Relaxed structures from a DFT study of Ti on W's site beside an adatom of H in free-standing monolayer 2H-WSe2

They can include metastable forms and reference structures, such as a clean host or a free molecule. Learned potentials proposed many of the starting structures, and made any amorphous part.

A slab (HSe72TiW35, charge -1), relaxed in r2SCAN+rVV10:
109
Lattice="19.7951 0 0 -9.8975 17.143 0 0 0 19" pbc="T T F"
Se 0.005 1.931 7.205
Se 3.296 1.902 7.208
Se 6.598 1.903 7.199
Se 9.897 1.904 7.199
Se 13.196 1.903 7.209
Se 16.493 1.916 7.207
Se -1.65 4.771 7.205
Se 1.653 4.776 7.195
Se 4.948 4.762 7.199
Se 8.247 4.761 7.2
Se 11.547 4.761 7.201
Se 14.845 4.764 7.206
Se -3.298 7.622 7.199
Se 0 7.623 7.198
Se 3.298 7.623 7.196
Se 6.598 7.618 7.199
Se 9.897 7.618 7.201
Se 13.198 7.618 7.202
Se -4.945 10.474 7.199
Se -1.648 10.476 7.198
Se 1.648 10.477 7.196
Se 4.945 10.471 7.198
Se 8.247 10.475 7.209
Se 11.549 10.473 7.205
Se -6.59 13.327 7.205
Se -3.295 13.33 7.199
Se 0 13.331 7.196
Se 3.296 13.331 7.204
Se 6.586 13.318 7.191
Se 9.907 13.324 7.207
Se -8.223 16.18 7.205
Se -4.935 16.185 7.195
Se -1.646 16.187 7.197
Se 1.644 16.189 7.199
Se 4.93 16.186 7.191
Se 8.253 16.193 7.288
W 16.408 0.026 8.874
Ti 0.097 0.056 8.873
W 1.66 2.89 8.868
W 4.952 2.858 8.863
W 8.248 2.855 8.863
W 11.542 2.857 8.867
W 14.845 2.862 8.873
W 18.131 2.878 8.875
W -3.3 5.726 8.868
W 0.005 5.725 8.866
W 3.3 5.725 8.863
W 6.597 5.714 8.863
W 9.897 5.713 8.864
W 13.194 5.715 8.867
W -4.945 8.573 8.866
W -1.649 8.575 8.864
W 1.649 8.576 8.863
W 4.946 8.57 8.863
W 8.246 8.566 8.866
W 11.547 8.567 8.867
W -6.588 11.421 8.868
W -3.295 11.426 8.864
W 0.001 11.429 8.862
W 3.295 11.422 8.864
W 6.582 11.422 8.869
W 9.902 11.424 8.872
W 8.228 14.195 8.874
W -4.937 14.283 8.866
W -1.645 14.282 8.863
W 1.642 14.285 8.864
W 4.946 14.283 8.867
W 11.559 14.262 8.875
W -6.564 17.134 8.868
W -3.289 17.137 8.863
W -0.002 17.14 8.864
W 3.286 17.131 8.87
Se 8.248 16.189 10.391
Se 0.013 1.947 10.541
Se 3.302 1.906 10.524
Se 6.599 1.903 10.527
Se 9.893 1.903 10.529
Se 13.188 1.904 10.531
Se 16.49 1.926 10.544
Se -1.649 4.78 10.534
Se 1.657 4.781 10.535
Se 4.948 4.763 10.527
Se 8.246 4.76 10.527
Se 11.544 4.762 10.53
Se 14.843 4.77 10.533
Se -3.297 7.626 10.532
Se 0.001 7.626 10.529
Se 3.298 7.623 10.529
Se 6.596 7.616 10.528
Se 9.897 7.616 10.53
Se 13.198 7.619 10.53
Se -4.941 10.473 10.532
Se -1.647 10.477 10.528
Se 1.647 10.476 10.529
Se 4.939 10.466 10.532
Se 8.244 10.468 10.53
Se 11.554 10.468 10.532
Se -6.582 13.323 10.534
Se -3.292 13.33 10.53
Se -0.001 13.33 10.53
Se 3.291 13.328 10.526
Se 6.574 13.308 10.548
Se 9.914 13.316 10.544
Se -8.204 16.179 10.541
Se -4.928 16.186 10.535
Se -1.647 16.186 10.529
Se 1.636 16.186 10.533
Se 4.915 16.18 10.549
H 7.875 15.969 11.809

A slab (HSe72TiW35, charge -1), relaxed in r2SCAN+rVV10:
109
Lattice="19.7951 0 0 -9.8975 17.143 0 0 0 19" pbc="T T F"
Se 6.597 1.903 7.745
Se 9.901 1.903 7.749
Se 1.652 4.771 7.748
Se 4.947 4.763 7.746
Se 8.248 4.761 7.744
Se -3.296 7.621 7.748
Se 0.003 7.623 7.747
Se 3.301 7.624 7.745
Se 6.598 7.62 7.748
Se 9.897 7.619 7.747
Se 13.199 7.617 7.747
Se -4.946 10.475 7.744
Se -1.646 10.477 7.743
Se 1.652 10.478 7.747
Se -3.297 13.332 7.744
Se 0.004 13.332 7.747
Se -4.944 16.187 7.743
Se -1.647 16.187 7.742
Se -0.003 1.918 7.776
Se 3.294 1.904 7.755
Se 13.206 1.899 7.767
Se 16.509 1.887 7.811
Se -1.648 4.771 7.757
Se 11.55 4.757 7.751
Se 14.852 4.755 7.762
Se 4.951 10.479 7.756
Se 8.243 10.479 7.76
Se 11.547 10.477 7.752
Se -6.597 13.331 7.751
Se 3.303 13.331 7.764
Se 6.597 13.335 7.776
Se 9.891 13.338 7.777
Se -8.247 16.185 7.771
Se 1.651 16.188 7.757
Se 4.952 16.187 7.8
Se 8.24 16.186 7.824
Ti 0.023 0.021 9.444
W 3.328 0 9.418
W -1.645 2.894 9.441
W 1.665 2.884 9.423
W 4.95 2.858 9.41
W 8.248 2.856 9.409
W 11.547 2.855 9.42
W 14.84 2.861 9.44
W -3.294 5.727 9.421
W 0.005 5.727 9.417
W 3.3 5.725 9.411
W 6.599 5.714 9.409
W 9.897 5.712 9.41
W 13.196 5.716 9.415
W -4.945 8.573 9.411
W -1.647 8.577 9.411
W 1.652 8.576 9.411
W 4.948 8.571 9.414
W 8.246 8.568 9.415
W 11.549 8.568 9.411
W -6.588 11.424 9.414
W -3.294 11.427 9.409
W 0.001 11.427 9.411
W 3.295 11.421 9.42
W 6.591 11.425 9.433
W 9.899 11.418 9.424
W -8.233 14.262 9.429
W -4.941 14.282 9.412
W -1.647 14.283 9.409
W 1.644 14.28 9.421
W 4.941 14.267 9.447
W -3.293 17.136 9.408
W -0.006 17.14 9.413
W 3.278 17.141 9.438
W 8.235 14.247 9.46
W 6.577 17.127 9.491
Se 0.017 1.94 11.1
Se 3.307 1.907 11.078
Se 6.599 1.902 11.071
Se 9.89 1.904 11.077
Se 13.183 1.91 11.099
Se 16.502 1.966 11.108
Se -1.642 4.795 11.095
Se 1.659 4.78 11.085
Se 4.95 4.763 11.073
Se 8.246 4.76 11.073
Se 11.544 4.765 11.078
Se 14.844 4.78 11.087
Se -3.297 7.631 11.08
Se 0.003 7.63 11.078
Se 3.299 7.622 11.079
Se 6.598 7.614 11.077
Se 9.899 7.615 11.075
Se 13.199 7.622 11.076
Se -4.941 10.475 11.076
Se -1.648 10.478 11.076
Se 1.644 10.472 11.08
Se 4.942 10.464 11.088
Se 8.249 10.463 11.087
Se 11.557 10.467 11.079
Se -6.581 13.323 11.086
Se -3.294 13.33 11.074
Se -0.008 13.328 11.079
Se 3.278 13.312 11.095
Se 6.586 13.308 11.122
Se 9.921 13.301 11.1
Se 4.855 16.148 11.125
Se -8.206 16.181 11.093
Se -4.934 16.186 11.08
Se -1.653 16.186 11.076
Se 1.621 16.183 11.089
Se 8.413 16.115 11.18
H 6.886 16.761 11.258

A slab (HSe72TiW35, charge -1), relaxed in HSE06:
109
Lattice="19.7233 0 0 -9.8616 17.0809 0 0 0 19" pbc="T T F"
Se 9.862 1.896 7.748
Se 8.217 4.744 7.747
Se 11.506 4.744 7.747
Se -3.286 7.59 7.748
Se 3.286 7.59 7.748
Se 6.573 7.591 7.746
Se 9.862 7.592 7.744
Se 13.15 7.591 7.746
Se -4.928 10.437 7.744
Se -1.642 10.435 7.745
Se 1.642 10.436 7.745
Se 4.927 10.437 7.744
Se 8.217 10.441 7.748
Se 11.506 10.441 7.748
Se -3.287 13.284 7.748
Se 0 13.283 7.745
Se 3.286 13.284 7.748
Se -1.643 16.13 7.748
Se 1.642 16.13 7.748
Se 0 1.906 7.808
Se 3.281 1.895 7.779
Se 6.571 1.897 7.756
Se 13.152 1.897 7.756
Se 16.442 1.895 7.78
Se -1.645 4.74 7.765
Se 1.644 4.74 7.765
Se 4.928 4.742 7.756
Se 14.795 4.742 7.757
Se 0 7.583 7.756
Se -6.571 13.283 7.751
Se 6.57 13.283 7.751
Se 9.861 13.292 7.762
Se -8.211 16.132 7.784
Se -4.928 16.133 7.758
Se 4.927 16.133 7.758
Se 8.211 16.132 7.784
W 3.316 0.003 9.434
W 16.407 0.003 9.435
W 4.935 2.849 9.425
W 8.22 2.847 9.41
W 11.503 2.847 9.41
W 14.788 2.849 9.425
W 1.668 2.87 9.448
W 18.055 2.87 9.448
W -3.291 5.704 9.418
W 0 5.696 9.426
W 3.29 5.704 9.418
W 6.576 5.695 9.409
W 9.861 5.694 9.406
W 13.147 5.695 9.41
W -4.93 8.542 9.407
W -1.644 8.542 9.41
W 1.644 8.542 9.41
W 4.929 8.542 9.407
W 8.218 8.54 9.405
W 11.506 8.54 9.405
W -6.566 11.381 9.408
W -3.284 11.384 9.406
W 0 11.386 9.406
W 3.284 11.384 9.407
W 6.566 11.381 9.408
W 9.861 11.385 9.411
W -8.205 14.209 9.423
W -4.924 14.229 9.415
W -1.64 14.231 9.408
W 1.64 14.231 9.408
W 4.923 14.229 9.415
W 8.205 14.209 9.423
W -3.277 17.076 9.415
W 0 17.078 9.409
W 3.277 17.076 9.415
Ti 9.861 17.075 9.435
Se 3.31 1.898 11.098
Se 6.585 1.896 11.076
Se 9.861 1.896 11.07
Se 13.138 1.896 11.076
Se 16.413 1.898 11.098
Se 8.221 4.747 11.068
Se 11.502 4.747 11.069
Se -1.66 4.778 11.096
Se 1.66 4.778 11.096
Se 4.939 4.753 11.077
Se 14.784 4.753 11.077
Se -3.291 7.603 11.074
Se 0 7.601 11.075
Se 3.29 7.603 11.073
Se 6.575 7.594 11.067
Se 9.861 7.593 11.065
Se 13.147 7.594 11.067
Se -4.926 10.436 11.069
Se -1.642 10.44 11.069
Se 1.642 10.44 11.069
Se 4.926 10.436 11.069
Se 8.215 10.435 11.067
Se 11.508 10.435 11.067
Se -6.561 13.268 11.079
Se -3.28 13.279 11.07
Se 0 13.281 11.069
Se 3.28 13.279 11.07
Se 6.56 13.268 11.079
Se 9.862 13.274 11.079
Se -8.167 16.096 11.09
Se -4.908 16.123 11.084
Se -1.637 16.126 11.073
Se 1.636 16.126 11.073
Se 4.907 16.123 11.085
Se 8.167 16.096 11.09
Se 0 2.052 11.17
H 0.001 0.417 11.256

A slab (HSe72TiW35, charge -1), relaxed in HSE06:
109
Lattice="19.7233 0 0 -9.8616 17.0809 0 0 0 19" pbc="T T F"
Se 0.004 1.923 7.209
Se 3.285 1.896 7.212
Se 6.575 1.896 7.202
Se 9.861 1.897 7.202
Se 13.147 1.897 7.213
Se 16.431 1.911 7.211
Se 4.93 4.745 7.202
Se 8.217 4.744 7.203
Se 11.505 4.744 7.204
Se 14.791 4.749 7.209
Se -1.645 4.753 7.209
Se 1.647 4.758 7.199
Se -3.287 7.595 7.202
Se 0 7.595 7.202
Se 3.286 7.596 7.2
Se 6.574 7.591 7.202
Se 9.861 7.591 7.204
Se 13.15 7.592 7.206
Se -4.927 10.437 7.202
Se -1.642 10.439 7.201
Se 1.642 10.439 7.199
Se 4.927 10.433 7.202
Se 8.216 10.437 7.213
Se 11.508 10.434 7.209
Se -6.568 13.279 7.209
Se -3.284 13.282 7.202
Se 0 13.283 7.2
Se 3.286 13.284 7.209
Se 6.564 13.271 7.196
Se 9.871 13.273 7.211
Se -8.193 16.122 7.209
Se -4.917 16.127 7.199
Se -1.64 16.129 7.2
Se 1.638 16.131 7.202
Se 4.913 16.13 7.196
Se 8.228 16.137 7.297
W 16.348 0.032 8.877
Ti 0.102 0.058 8.871
W 4.935 2.849 8.863
W 8.218 2.845 8.863
W 11.5 2.848 8.866
W 1.655 2.88 8.868
W 14.79 2.855 8.873
W 18.061 2.867 8.875
W -3.289 5.706 8.868
W 0.005 5.704 8.866
W 3.288 5.704 8.863
W 6.573 5.694 8.862
W 9.861 5.693 8.864
W 13.146 5.695 8.866
W -4.927 8.542 8.865
W -1.643 8.544 8.864
W 1.643 8.545 8.862
W 4.929 8.539 8.863
W 8.216 8.535 8.866
W 11.505 8.536 8.866
W -6.564 11.379 8.868
W -3.283 11.385 8.864
W 0.001 11.388 8.862
W 3.284 11.381 8.864
W 6.558 11.381 8.87
W 9.868 11.381 8.873
W 8.202 14.141 8.877
W -4.919 14.232 8.866
W -1.639 14.231 8.863
W 1.637 14.234 8.864
W 4.93 14.233 8.868
W 11.514 14.208 8.875
W -6.54 17.073 8.868
W -3.277 17.076 8.863
W -0.002 17.079 8.863
W 3.274 17.069 8.87
Se 8.222 16.134 10.383
Se 0.012 1.939 10.537
Se 3.291 1.9 10.52
Se 6.576 1.896 10.523
Se 9.857 1.897 10.525
Se 13.139 1.898 10.527
Se 16.427 1.924 10.542
Se 4.93 4.746 10.523
Se 8.216 4.743 10.523
Se 11.502 4.745 10.527
Se -1.643 4.762 10.53
Se 1.65 4.763 10.532
Se 14.789 4.756 10.529
Se -3.285 7.599 10.529
Se 0.001 7.598 10.526
Se 3.286 7.595 10.525
Se 6.571 7.588 10.525
Se 9.861 7.588 10.527
Se 13.151 7.592 10.526
Se -4.923 10.436 10.529
Se -1.641 10.44 10.525
Se 1.641 10.438 10.526
Se 4.921 10.428 10.529
Se 8.214 10.429 10.527
Se 11.513 10.429 10.529
Se -6.559 13.276 10.53
Se -3.28 13.282 10.526
Se -0.001 13.282 10.526
Se 3.28 13.281 10.522
Se 6.55 13.259 10.546
Se 9.88 13.264 10.542
Se -8.175 16.121 10.537
Se -4.911 16.128 10.532
Se -1.641 16.128 10.525
Se 1.63 16.128 10.529
Se 4.896 16.123 10.546
H 7.876 15.934 11.804

A slab (HSe72TiW35, charge -2, net moment 1 μB), relaxed in r2SCAN+rVV10:
109
Lattice="19.7951 0 0 -9.8975 17.143 0 0 0 19" pbc="T T F"
Se 9.898 1.905 7.749
Se 6.598 7.62 7.747
Se 13.198 7.62 7.747
Se -3.298 13.334 7.749
Se 3.299 13.334 7.749
Se 0 1.921 7.809
Se 3.295 1.902 7.774
Se 6.594 1.906 7.762
Se 13.202 1.906 7.762
Se 16.501 1.902 7.774
Se -1.649 4.761 7.768
Se 1.65 4.761 7.768
Se 4.947 4.759 7.762
Se 8.247 4.762 7.755
Se 11.549 4.762 7.755
Se 14.849 4.759 7.762
Se -3.299 7.62 7.755
Se 0 7.613 7.757
Se 3.3 7.62 7.755
Se 9.898 7.622 7.753
Se -4.946 10.475 7.75
Se -1.649 10.475 7.753
Se 1.65 10.475 7.753
Se 4.947 10.475 7.75
Se 8.249 10.482 7.754
Se 11.547 10.482 7.754
Se -6.592 13.333 7.756
Se 0.001 13.334 7.753
Se 6.593 13.333 7.756
Se 9.898 13.343 7.761
Se -8.237 16.19 7.786
Se -4.944 16.191 7.761
Se -1.647 16.191 7.753
Se 1.648 16.191 7.753
Se 4.945 16.191 7.761
Se 8.238 16.19 7.786
W 3.33 0.009 9.437
W 9.898 0.004 9.415
W 16.466 0.009 9.437
W 1.684 2.881 9.449
W 4.945 2.856 9.43
W 8.255 2.854 9.416
W 11.541 2.854 9.416
W 14.851 2.856 9.43
W 18.112 2.881 9.449
W -3.301 5.725 9.424
W 0 5.723 9.43
W 3.302 5.725 9.424
W 6.599 5.723 9.416
W 9.898 5.716 9.413
W 13.197 5.723 9.416
W -1.645 8.57 9.417
W 1.646 8.57 9.417
W 4.954 8.572 9.414
W 8.242 8.572 9.412
W 11.554 8.572 9.412
W 14.842 8.572 9.414
W -6.589 11.426 9.415
W -3.298 11.433 9.413
W 0 11.429 9.413
W 3.299 11.433 9.413
W 6.591 11.426 9.415
W 9.898 11.437 9.418
W -4.936 14.28 9.42
W -1.652 14.284 9.414
W 1.653 14.284 9.414
W 4.937 14.28 9.42
W 8.239 14.26 9.428
W 11.557 14.26 9.428
Ti -9.897 17.14 9.437
W -3.29 17.138 9.421
W 3.291 17.138 9.421
Se 3.321 1.904 11.109
Se 6.607 1.905 11.081
Se 9.898 1.904 11.082
Se 13.189 1.905 11.081
Se 16.475 1.905 11.109
Se -1.663 4.795 11.101
Se 1.664 4.795 11.101
Se 4.956 4.769 11.083
Se 8.25 4.764 11.074
Se 11.546 4.764 11.074
Se 14.84 4.769 11.083
Se -3.303 7.631 11.08
Se 0 7.629 11.087
Se 3.304 7.631 11.08
Se 6.6 7.623 11.079
Se 9.898 7.623 11.071
Se 13.196 7.623 11.079
Se -4.944 10.474 11.077
Se -1.649 10.478 11.075
Se 1.649 10.478 11.075
Se 4.945 10.474 11.077
Se 8.247 10.476 11.075
Se 11.549 10.476 11.075
Se -6.583 13.32 11.086
Se -3.292 13.329 11.082
Se 0 13.332 11.074
Se 3.293 13.329 11.082
Se 6.584 13.32 11.086
Se 9.898 13.327 11.091
Se -8.194 16.156 11.094
Se -4.926 16.182 11.09
Se -1.641 16.188 11.079
Se 1.642 16.188 11.079
Se 4.927 16.182 11.09
Se 8.195 16.156 11.094
Se 0 2.055 11.164
H -0.001 0.4 11.253

A slab (HSe72TiW35, charge -2, net moment 1 μB), relaxed in r2SCAN+rVV10:
109
Lattice="19.7951 0 0 -9.8975 17.143 0 0 0 19" pbc="T T F"
Se 0.003 1.932 7.245
Se -8.223 16.178 7.245
Se 3.298 1.903 7.258
Se 6.601 1.901 7.259
Se 9.902 1.902 7.265
Se 13.202 1.899 7.274
Se 16.498 1.892 7.287
Se -1.653 4.767 7.267
Se 1.65 4.779 7.251
Se 4.948 4.765 7.259
Se 8.25 4.762 7.263
Se 11.551 4.761 7.269
Se 14.851 4.756 7.276
Se -3.299 7.621 7.268
Se -0.002 7.624 7.264
Se 3.298 7.626 7.261
Se 6.599 7.623 7.265
Se 9.899 7.622 7.269
Se 13.199 7.62 7.272
Se -4.946 10.474 7.268
Se -1.648 10.476 7.265
Se 1.65 10.48 7.265
Se 4.946 10.478 7.264
Se 8.246 10.482 7.274
Se 11.546 10.482 7.276
Se -6.595 13.327 7.267
Se -3.295 13.328 7.264
Se 0.004 13.331 7.265
Se 3.303 13.335 7.274
Se 6.596 13.337 7.277
Se 9.889 13.34 7.287
Se -4.933 16.182 7.251
Se -1.643 16.185 7.261
Se 1.65 16.186 7.264
Se 4.952 16.186 7.277
Se 8.232 16.18 7.302
Ti 0.034 0.019 8.877
W -1.655 2.872 8.933
W 1.661 2.888 8.915
W 4.95 2.857 8.918
W 8.249 2.855 8.925
W 11.547 2.855 8.932
W 14.847 2.853 8.942
W -3.296 5.723 8.935
W 0.003 5.722 8.927
W 3.297 5.724 8.923
W 6.597 5.715 8.925
W 9.898 5.714 8.93
W 13.199 5.714 8.935
W -4.944 8.573 8.935
W -1.649 8.575 8.931
W 1.649 8.576 8.928
W 4.945 8.574 8.928
W 8.247 8.571 8.932
W 11.549 8.572 8.935
W -6.588 11.426 8.936
W -3.295 11.426 8.931
W 0 11.428 8.93
W 3.298 11.425 8.933
W 6.583 11.424 8.934
W 9.895 11.43 8.942
W -8.237 14.272 8.933
W -4.94 14.284 8.927
W -1.645 14.282 8.928
W 1.647 14.285 8.933
W 4.944 14.283 8.948
W -6.566 17.136 8.915
W -3.291 17.135 8.923
W 0.001 17.137 8.928
W 3.289 17.131 8.934
W 8.224 14.264 8.967
W 6.568 17.131 8.966
Se 0.013 1.908 10.577
Se 3.297 1.902 10.573
Se 6.596 1.902 10.584
Se 9.895 1.902 10.591
Se 13.192 1.899 10.599
Se 16.502 1.915 10.608
Se -1.643 4.768 10.597
Se 1.653 4.769 10.592
Se 4.946 4.76 10.584
Se 8.245 4.759 10.589
Se 11.547 4.76 10.595
Se 14.849 4.763 10.599
Se -3.295 7.623 10.6
Se 0.002 7.621 10.593
Se 3.298 7.62 10.591
Se 6.595 7.617 10.591
Se 9.897 7.618 10.595
Se 13.199 7.619 10.597
Se -4.942 10.476 10.6
Se -1.647 10.477 10.597
Se 1.647 10.475 10.595
Se 4.942 10.469 10.6
Se 8.241 10.474 10.599
Se 11.551 10.477 10.599
Se -6.59 13.335 10.597
Se -3.296 13.333 10.593
Se -0.001 13.331 10.595
Se 3.289 13.327 10.602
Se 6.58 13.317 10.624
Se 9.91 13.332 10.609
Se -8.238 16.199 10.577
Se -4.94 16.189 10.592
Se -1.649 16.187 10.591
Se 1.64 16.187 10.6
Se 4.926 16.181 10.624
Se 8.189 16.155 10.673
H 7.144 15.553 11.755

A slab (HSe72TiW35, charge -2, net moment 1 μB), relaxed in r2SCAN+rVV10:
109
Lattice="19.7951 0 0 -9.8975 17.143 0 0 0 19" pbc="T T F"
Se 6.598 1.901 7.75
Se 8.249 4.76 7.75
Se 3.303 7.621 7.749
Se -1.645 10.475 7.748
Se -4.94 16.184 7.748
Se -0.001 1.915 7.785
Se 3.295 1.902 7.764
Se 9.9 1.903 7.76
Se 13.204 1.901 7.775
Se 16.503 1.882 7.843
Se -1.647 4.767 7.769
Se 1.652 4.767 7.755
Se 4.947 4.761 7.756
Se 11.55 4.759 7.762
Se 14.856 4.759 7.767
Se -3.295 7.618 7.754
Se 0.003 7.622 7.757
Se 6.598 7.619 7.756
Se 9.898 7.618 7.753
Se 13.202 7.616 7.757
Se -4.944 10.474 7.751
Se 1.653 10.476 7.756
Se 4.954 10.477 7.764
Se 8.246 10.478 7.769
Se 11.55 10.477 7.758
Se -6.592 13.327 7.751
Se -3.295 13.33 7.751
Se 0.004 13.328 7.752
Se 3.307 13.332 7.776
Se 6.598 13.331 7.779
Se 9.892 13.34 7.79
Se -8.241 16.182 7.779
Se -1.644 16.186 7.751
Se 1.652 16.183 7.764
Se 4.957 16.191 7.832
Se 8.247 16.184 7.831
W 13.157 0.009 9.45
W 1.664 2.882 9.431
W 4.954 2.854 9.416
W 8.243 2.858 9.415
W 11.55 2.852 9.427
W -3.296 5.729 9.43
W 0.01 5.724 9.425
W 3.297 5.726 9.418
W 6.604 5.71 9.415
W 9.893 5.715 9.416
W 13.205 5.715 9.422
W -4.939 8.572 9.416
W -1.651 8.578 9.417
W 1.66 8.57 9.417
W 4.944 8.568 9.42
W 8.251 8.564 9.42
W 11.547 8.568 9.416
W -6.585 11.427 9.418
W -3.289 11.423 9.413
W -0.003 11.426 9.416
W 3.299 11.418 9.427
W 6.592 11.426 9.439
W 9.905 11.416 9.429
W -8.217 14.256 9.434
W -4.943 14.278 9.416
W -1.643 14.278 9.414
W 1.638 14.276 9.428
W -6.563 17.138 9.423
W -3.293 17.136 9.412
W 0 17.135 9.419
Ti 0.031 0.015 9.453
W -1.632 2.895 9.455
W 14.819 2.878 9.453
W 8.229 14.245 9.468
W 4.95 14.251 9.459
W 6.608 17.112 9.525
Se 0.023 1.933 11.111
Se 3.31 1.903 11.081
Se 6.599 1.9 11.077
Se 9.887 1.903 11.08
Se 13.178 1.914 11.113
Se 16.497 1.984 11.114
Se -1.639 4.798 11.103
Se 1.66 4.777 11.092
Se 4.95 4.761 11.075
Se 8.248 4.759 11.08
Se 11.543 4.767 11.08
Se 14.845 4.79 11.102
Se -3.295 7.632 11.087
Se 0.004 7.63 11.08
Se 3.301 7.619 11.086
Se 6.598 7.613 11.079
Se 9.901 7.615 11.081
Se 13.201 7.623 11.078
Se -4.94 10.474 11.079
Se -1.647 10.476 11.082
Se 1.644 10.47 11.082
Se 4.944 10.462 11.092
Se 8.253 10.462 11.089
Se 11.561 10.467 11.082
Se -6.574 13.319 11.094
Se -3.293 13.328 11.076
Se -0.01 13.323 11.085
Se 3.277 13.309 11.1
Se 6.59 13.302 11.135
Se 9.924 13.303 11.1
Se 4.842 16.142 11.128
Se -8.198 16.176 11.096
Se -4.929 16.182 11.084
Se -1.651 16.184 11.077
Se 1.617 16.177 11.099
Se 8.418 16.113 11.174
H 6.845 16.866 11.252

A slab (HSe72TiW35, net moment 1 μB), relaxed in r2SCAN+rVV10:
109
Lattice="19.7951 0 0 -9.8975 17.143 0 0 0 19" pbc="T T F"
Se 0.022 1.937 7.838
Se 6.599 1.903 7.834
Se 9.893 1.905 7.833
Se 13.181 1.907 7.834
Se 16.453 1.927 7.809
Se -1.656 4.768 7.832
Se 1.654 4.794 7.819
Se 4.948 4.761 7.836
Se 8.245 4.762 7.837
Se 11.541 4.765 7.834
Se 14.836 4.773 7.835
Se -3.3 7.621 7.833
Se -0.002 7.622 7.836
Se 3.302 7.625 7.836
Se 6.598 7.619 7.834
Se 9.895 7.619 7.835
Se 13.193 7.622 7.835
Se -4.943 10.47 7.832
Se -1.646 10.474 7.835
Se 1.651 10.477 7.834
Se 4.946 10.474 7.832
Se 8.246 10.472 7.837
Se 11.55 10.473 7.837
Se -6.588 13.321 7.837
Se -3.291 13.325 7.836
Se 0.005 13.33 7.833
Se 3.3 13.332 7.835
Se 6.595 13.324 7.837
Se 9.9 13.322 7.831
Se -4.917 16.173 7.82
Se -1.641 16.187 7.837
Se 1.65 16.189 7.834
Se 4.944 16.192 7.834
Se 8.23 16.158 7.813
Se 3.292 1.894 7.853
Se -8.225 16.178 7.854
W 9.902 0.001 9.5
W 13.192 0.002 9.5
W 16.479 0.006 9.5
H 18.076 0.991 9.501
W 1.659 2.927 9.501
W 4.952 2.855 9.501
W 8.246 2.854 9.501
W 11.537 2.86 9.5
W 14.823 2.869 9.5
W 18.126 2.874 9.5
W -3.304 5.72 9.5
W 0.001 5.715 9.5
W 3.299 5.72 9.501
W 6.594 5.717 9.501
W 9.894 5.716 9.501
W 13.189 5.719 9.5
W -4.948 8.57 9.501
W -1.652 8.572 9.5
W 1.65 8.575 9.501
W 4.95 8.574 9.501
W 8.246 8.568 9.501
W 11.544 8.569 9.501
W -6.585 11.417 9.501
W -3.295 11.42 9.501
W 0.003 11.427 9.501
W 3.3 11.426 9.501
W 6.591 11.42 9.501
W 9.897 11.424 9.501
W -4.936 14.282 9.501
W -1.641 14.279 9.501
W 1.65 14.284 9.5
W 4.947 14.287 9.5
W 8.253 14.256 9.501
W 11.551 14.256 9.501
W -6.54 17.102 9.501
W -3.293 17.14 9.501
Ti 9.868 17.105 9.501
Se 3.292 1.894 11.148
Se -8.225 16.178 11.148
Se 0.021 1.937 11.162
Se 6.599 1.903 11.167
Se 9.894 1.904 11.167
Se 13.182 1.907 11.166
Se 16.453 1.927 11.191
Se -1.656 4.768 11.168
Se 1.653 4.795 11.182
Se 4.948 4.761 11.166
Se 8.245 4.762 11.164
Se 11.541 4.765 11.167
Se 14.837 4.772 11.166
Se -3.3 7.621 11.168
Se -0.002 7.622 11.164
Se 3.302 7.625 11.165
Se 6.597 7.619 11.167
Se 9.895 7.619 11.167
Se 13.194 7.621 11.166
Se -4.942 10.47 11.17
Se -1.646 10.474 11.166
Se 1.651 10.477 11.167
Se 4.946 10.474 11.169
Se 8.246 10.472 11.165
Se 11.55 10.473 11.165
Se -6.588 13.321 11.165
Se -3.29 13.325 11.166
Se 0.005 13.33 11.168
Se 3.3 13.333 11.166
Se 6.594 13.324 11.165
Se 9.9 13.322 11.171
Se -4.917 16.173 11.182
Se -1.641 16.187 11.164
Se 1.65 16.189 11.166
Se 4.944 16.193 11.167
Se 8.23 16.159 11.188
